Relaxed crystal structures

GaAlAsP (R3m), relaxed in r2SCAN+rVV10:
{"group": "R3m", "cell": {"a": 3.927, "c": 19.243}, "sites": [["Ga", "3a", 0, 0, 0], ["Al", "3a", 0, 0, 0.4957], ["As", "3a", 0, 0, 0.873], ["P", "3a", 0, 0, 0.3727]]}

ZnGaAsS (R3m), relaxed in PBEsol:
{"group": "R3m", "cell": {"a": 3.907, "c": 19.08}, "sites": [["Zn", "3a", 0, 0, 0], ["Ga", "3a", 0, 0, 0.4966], ["As", "3a", 0, 0, 0.8731], ["S", "3a", 0, 0, 0.3738]]}

CuGa3As2Se2 (P-4m2), relaxed in r2SCAN+rVV10:
{"group": "P-4m2", "cell": {"a": 3.961, "c": 11.233}, "sites": [["Cu", "1a", 0, 0, 0], ["Ga", "1d", 0, 0, 0.5], ["Ga", "2f", 0.5, 0.5, 0.2481], ["As", "2g", 0, 0.5, 0.3735], ["Se", "2g", 0, 0.5, 0.8805]]}

LiGa3As2Se2 (P-4m2), relaxed in r2SCAN+rVV10:
{"group": "P-4m2", "cell": {"a": 3.961, "c": 11.563}, "sites": [["Li", "1a", 0, 0, 0], ["Ga", "1d", 0, 0, 0.5], ["Ga", "2f", 0.5, 0.5, 0.2553], ["As", "2g", 0, 0.5, 0.3774], ["Se", "2g", 0, 0.5, 0.8678]]}

ZnGaAsS (Pmm2), relaxed in r2SCAN+rVV10:
{"group": "Pmm2", "cell": {"a": 3.924, "b": 3.952, "c": 5.443}, "sites": [["Zn", "1a", 0, 0, 0], ["Ga", "1d", 0.5, 0.5, 0.4924], ["As", "1b", 0, 0.5, 0.2447], ["S", "1c", 0.5, 0, 0.7463]]}
